Relaxed structures: R-3m NaHF2(11-20) on P42/mnm TiO2(100)

3 cells of NaHF2(11-20) on 6 of TiO2(100), with [1-100] along [001]; the film is strained by +1.7% and +0.3% in the plane and −2.1% along its normal. The learned potential PET-MAD placed the film on the substrate, for up to three pairs of terminations. DFT then relaxed up to 6 Å on each side of the interface, with the rest of the substrate held and the rest of the film rigid, and the same atoms of each slab alone.

The interface (66 F, 33 H, 33 Na, 96 O and 48 Ti atoms), relaxed in r2SCAN+rVV10:
276
Lattice="5.9148 0 0 0 13.7624 0 0 0 50.4" pbc="T T F"
O 2.956 1.715 7.044
O 5.913 1.715 7.044
O 2.956 6.302 7.044
O 5.913 6.302 7.044
O 2.956 10.89 7.044
O 5.913 10.89 7.044
Ti 1.475 2.211 8.018
Ti 4.433 2.211 8.018
Ti 1.475 6.798 8.018
Ti 4.433 6.798 8.018
Ti 1.475 11.386 8.018
Ti 4.433 11.386 8.018
O 0.003 3.413 8.8
O 2.96 3.413 8.8
O 0.003 8 8.8
O 2.96 8 8.8
O 0.003 12.588 8.8
O 2.96 12.588 8.8
O 1.48 1.005 9.387
O 4.437 1.005 9.387
O 1.48 5.592 9.387
O 4.437 5.592 9.387
O 1.48 10.18 9.387
O 4.437 10.18 9.387
Ti 2.948 4.555 10.26
Ti 5.905 4.555 10.26
Ti 2.948 9.142 10.26
Ti 5.905 9.142 10.26
Ti 2.948 13.73 10.26
Ti 5.905 13.73 10.26
O 1.478 3.74 11.155
O 4.436 3.74 11.155
O 1.478 8.327 11.155
O 4.436 8.327 11.155
O 1.478 12.915 11.155
O 4.436 12.915 11.155
O 0.001 1.45 11.669
O 2.958 1.45 11.669
O 0.001 6.037 11.669
O 2.958 6.037 11.669
O 0.001 10.625 11.669
O 2.958 10.625 11.669
Ti 1.479 2.294 12.574
Ti 4.436 2.294 12.574
Ti 1.479 6.881 12.574
Ti 4.436 6.881 12.574
Ti 1.479 11.469 12.574
Ti 4.436 11.469 12.574
O 0 3.192 13.472
O 2.957 3.192 13.472
O 0 7.779 13.472
O 2.957 7.779 13.472
O 0 12.367 13.472
O 2.957 12.367 13.472
O 1.479 0.898 13.969
O 4.436 0.898 13.969
O 1.479 5.485 13.969
O 4.436 5.485 13.969
O 1.479 10.073 13.969
O 4.436 10.073 13.969
Ti 0 0 14.867
Ti 2.957 0 14.867
Ti 0 4.588 14.867
Ti 2.957 4.588 14.867
Ti 0 9.175 14.867
Ti 2.957 9.175 14.867
O 1.479 3.689 15.765
O 4.436 3.689 15.765
O 1.479 8.277 15.765
O 4.436 8.277 15.765
O 1.479 12.864 15.765
O 4.436 12.864 15.765
O 0 1.396 16.263
O 2.957 1.396 16.263
O 0 5.983 16.263
O 2.957 5.983 16.263
O 0 10.571 16.263
O 2.957 10.571 16.263
Ti 1.479 2.294 17.161
Ti 4.436 2.294 17.161
Ti 1.479 6.881 17.161
Ti 4.436 6.881 17.161
Ti 1.479 11.469 17.161
Ti 4.436 11.469 17.161
O 0 3.192 18.059
O 2.957 3.192 18.059
O 0 7.779 18.059
O 2.957 7.779 18.059
O 0 12.367 18.059
O 2.957 12.367 18.059
O 1.479 0.898 18.557
O 4.436 0.898 18.557
O 1.479 5.485 18.557
O 4.436 5.485 18.557
O 1.479 10.073 18.557
O 4.436 10.073 18.557
Ti 0 0 19.455
Ti 2.957 0 19.455
Ti 0 4.588 19.455
Ti 2.957 4.588 19.455
Ti 0 9.175 19.455
Ti 2.957 9.175 19.455
O 1.487 3.716 20.349
O 4.432 3.711 20.343
O 1.475 8.307 20.344
O 4.436 8.302 20.343
O 1.478 12.889 20.343
O 4.436 12.9 20.35
O 0.013 1.43 20.877
O 2.96 1.43 20.874
O 0.001 6.01 20.87
O 2.957 6.017 20.87
O 2.954 10.594 20.877
O 5.905 10.603 20.867
Ti 4.436 6.857 21.739
Ti 1.501 2.276 21.764
Ti 4.428 2.273 21.762
Ti 1.524 6.885 21.787
Ti 4.434 11.428 21.774
Ti 1.44 11.451 21.766
O 0.004 3.283 22.585
O 2.954 7.882 22.646
O 5.904 7.883 22.575
O 2.943 12.459 22.574
O 2.985 3.305 22.659
O 0.014 12.467 22.66
O 1.482 1.083 23.22
O 4.44 1.072 23.218
O 1.476 5.682 23.226
O 4.463 5.678 23.224
O 1.454 10.236 23.215
O 4.423 10.26 23.223
Ti 0.034 4.507 23.901
Ti 5.897 9.082 23.92
Ti 2.973 13.687 23.883
Ti 3.014 4.57 24.106
Ti 2.904 9.143 24.138
Ti 0.019 13.719 24.132
O 1.476 3.881 24.903
O 1.394 8.425 24.937
O 4.458 8.496 24.94
O 4.391 13.016 24.905
O 4.531 3.968 24.999
O 1.562 13.121 24.989
F 5.804 1.268 25.707
F 2.925 5.923 25.72
F 2.785 10.453 25.66
H 1.767 10.224 26.535
Na 4.499 7.165 26.635
H 5.141 0.66 26.665
H 2.629 5.093 26.675
Na 3.079 12.382 26.682
Na 0.76 2.981 26.754
F 1.072 10.158 27.259
F 4.655 0.252 27.464
F 2.435 4.476 27.465
F 5.78 6.356 28.233
Na 1.647 7.807 28.217
F 3.746 8.632 28.213
H 3.826 9.812 28.234
H 5.717 5.191 28.331
F 3.89 10.916 28.327
Na 5.84 12.049 28.316
H 1.783 0.595 28.359
F 1.754 1.74 28.359
F 5.599 4.089 28.409
F 1.821 13.233 28.364
Na 3.681 2.899 28.456
F 2.717 6.384 29.862
H 4.759 0.563 30.033
F 4.76 1.728 30.043
H 2.706 5.253 29.986
Na 4.708 7.476 30.001
Na 2.812 12.056 30.043
Na 0.791 2.91 30.072
F 0.718 8.661 30.057
H 0.78 9.81 30.069
F 0.846 10.927 30.08
F 4.762 13.214 30.074
F 2.716 4.125 30.165
H 1.785 0.588 31.721
F 1.854 1.717 31.721
Na 3.755 2.881 31.721
F 5.658 4.042 31.721
H 5.728 5.175 31.721
F 5.797 6.304 31.721
Na 1.784 7.469 31.721
F 3.687 8.629 31.721
H 3.756 9.763 31.721
F 3.825 10.892 31.721
Na 5.727 12.056 31.721
F 1.715 13.217 31.721
H 4.742 0.588 33.365
F 4.811 1.717 33.365
Na 0.798 2.881 33.365
F 2.701 4.042 33.365
H 2.771 5.175 33.365
F 2.839 6.304 33.365
Na 4.741 7.469 33.365
F 0.729 8.629 33.365
H 0.799 9.763 33.365
F 0.868 10.892 33.365
Na 2.769 12.056 33.365
F 4.672 13.217 33.365
H 1.785 0.588 35.008
F 1.854 1.717 35.008
Na 3.755 2.881 35.009
F 5.658 4.042 35.009
H 5.728 5.175 35.008
F 5.797 6.304 35.008
Na 1.784 7.469 35.009
F 3.687 8.629 35.009
H 3.756 9.763 35.008
F 3.825 10.892 35.008
Na 5.727 12.056 35.009
F 1.715 13.217 35.009
H 4.742 0.588 36.652
F 4.811 1.717 36.652
Na 0.798 2.881 36.653
F 2.701 4.042 36.653
H 2.771 5.175 36.652
F 2.839 6.304 36.652
Na 4.741 7.469 36.653
F 0.729 8.629 36.653
H 0.799 9.763 36.652
F 0.868 10.892 36.652
Na 2.769 12.056 36.653
F 4.672 13.217 36.653
H 1.785 0.588 38.296
F 1.854 1.717 38.296
Na 3.755 2.881 38.296
F 5.658 4.042 38.296
H 5.728 5.175 38.296
F 5.797 6.304 38.296
Na 1.784 7.469 38.296
F 3.687 8.629 38.296
H 3.756 9.763 38.296
F 3.825 10.892 38.296
Na 5.727 12.056 38.296
F 1.715 13.217 38.296
Na 0.797 2.882 39.949
Na 4.741 7.47 39.949
Na 2.769 12.057 39.949
H 4.744 0.588 40.005
F 4.747 1.721 40.003
F 2.766 4.038 40.006
H 2.772 5.175 40.005
F 2.776 6.308 40.003
F 0.794 8.625 40.006
H 0.8 9.762 40.005
F 0.804 10.896 40.003
F 4.737 13.213 40.006
H 1.783 0.588 41.622
F 1.805 1.718 41.636
F 5.703 4.045 41.638
H 5.726 5.175 41.622
F 5.748 6.305 41.636
F 3.732 8.632 41.638
H 3.755 9.762 41.622
F 3.777 10.893 41.636
F 1.76 13.22 41.638
Na 3.754 2.88 41.752
Na 1.782 7.468 41.752
Na 5.726 12.055 41.752
Na 0.796 2.881 43.242
Na 4.739 7.468 43.242
Na 2.768 12.055 43.242
F 4.898 1.707 43.341
F 2.617 4.05 43.345
F 2.926 6.295 43.341
F 0.646 8.637 43.345
F 0.954 10.882 43.341
F 4.589 13.225 43.345
H 4.744 0.585 43.361
H 2.773 5.172 43.361
H 0.801 9.76 43.361

The strained slab of R-3m NaHF2(11-20) alone (66 F, 33 H and 33 Na atoms), relaxed in r2SCAN+rVV10:
132
Lattice="5.9148 0 0 0 13.7624 0 0 0 30.24" pbc="T T F"
H 4.752 0.576 6.769
F 4.905 1.699 6.788
F 2.625 4.042 6.783
H 2.78 5.164 6.768
F 2.933 6.286 6.788
F 0.653 8.628 6.783
H 0.809 9.751 6.768
F 0.962 10.874 6.788
F 4.597 13.216 6.783
Na 0.803 2.873 6.887
Na 4.746 7.46 6.887
Na 2.775 12.048 6.887
Na 3.761 2.871 8.377
Na 1.789 7.458 8.377
Na 5.733 12.046 8.377
H 1.79 0.58 8.507
F 1.812 1.71 8.493
F 5.71 4.037 8.491
H 5.733 5.168 8.507
F 5.755 6.297 8.493
F 3.738 8.623 8.491
H 3.761 9.755 8.507
F 3.783 10.885 8.493
F 1.767 13.211 8.491
H 4.75 0.578 10.125
F 4.753 1.712 10.126
F 2.772 4.03 10.123
H 2.778 5.165 10.125
F 2.781 6.299 10.126
F 0.8 8.617 10.123
H 0.807 9.753 10.125
F 0.81 10.887 10.126
F 4.744 13.205 10.123
Na 0.803 2.874 10.179
Na 4.746 7.461 10.179
Na 2.774 12.049 10.179
H 1.79 0.579 11.832
F 1.859 1.708 11.832
Na 3.761 2.872 11.832
F 5.664 4.032 11.833
H 5.734 5.166 11.832
F 5.802 6.295 11.832
Na 1.789 7.459 11.832
F 3.692 8.62 11.833
H 3.762 9.754 11.832
F 3.831 10.883 11.832
Na 5.732 12.047 11.832
F 1.721 13.208 11.833
H 4.748 0.579 13.476
F 4.817 1.708 13.476
Na 0.804 2.872 13.476
F 2.706 4.032 13.476
H 2.776 5.166 13.476
F 2.845 6.295 13.476
Na 4.747 7.459 13.476
F 0.735 8.62 13.476
H 0.804 9.754 13.476
F 0.873 10.883 13.476
Na 2.775 12.047 13.476
F 4.678 13.208 13.476
H 1.79 0.579 15.119
F 1.859 1.708 15.12
Na 3.761 2.872 15.12
F 5.664 4.032 15.12
H 5.734 5.166 15.119
F 5.802 6.295 15.12
Na 1.789 7.459 15.12
F 3.692 8.62 15.12
H 3.762 9.754 15.119
F 3.831 10.883 15.12
Na 5.732 12.047 15.12
F 1.721 13.208 15.12
H 4.748 0.579 16.763
F 4.817 1.708 16.763
Na 0.804 2.872 16.764
F 2.706 4.032 16.764
H 2.776 5.166 16.763
F 2.845 6.295 16.763
Na 4.747 7.459 16.764
F 0.735 8.62 16.764
H 0.804 9.754 16.763
F 0.873 10.883 16.763
Na 2.775 12.047 16.764
F 4.678 13.208 16.764
H 1.79 0.579 18.407
F 1.859 1.708 18.407
Na 3.761 2.872 18.407
F 5.664 4.032 18.408
H 5.734 5.166 18.407
F 5.802 6.295 18.407
Na 1.789 7.459 18.407
F 3.692 8.62 18.408
H 3.762 9.754 18.407
F 3.831 10.883 18.407
Na 5.732 12.047 18.407
F 1.721 13.208 18.408
H 4.749 0.579 20.116
F 4.753 1.712 20.114
Na 0.803 2.873 20.06
F 2.772 4.029 20.117
H 2.777 5.166 20.116
F 2.781 6.299 20.114
Na 4.746 7.461 20.06
F 0.8 8.616 20.117
H 0.806 9.753 20.116
F 0.81 10.887 20.114
Na 2.775 12.048 20.06
F 4.743 13.204 20.117
H 1.789 0.579 21.733
F 1.811 1.709 21.747
F 5.709 4.036 21.749
H 5.732 5.166 21.733
F 5.754 6.296 21.747
F 3.737 8.623 21.749
H 3.76 9.753 21.733
F 3.783 10.884 21.747
F 1.766 13.211 21.749
Na 3.76 2.871 21.863
Na 1.788 7.459 21.863
Na 5.731 12.046 21.863
Na 0.802 2.871 23.353
Na 4.745 7.459 23.353
Na 2.773 12.046 23.353
H 4.75 0.576 23.473
F 4.903 1.698 23.452
F 2.623 4.041 23.456
H 2.778 5.163 23.473
F 2.932 6.286 23.452
F 0.651 8.628 23.456
H 0.807 9.751 23.473
F 0.96 10.873 23.452
F 4.595 13.216 23.456
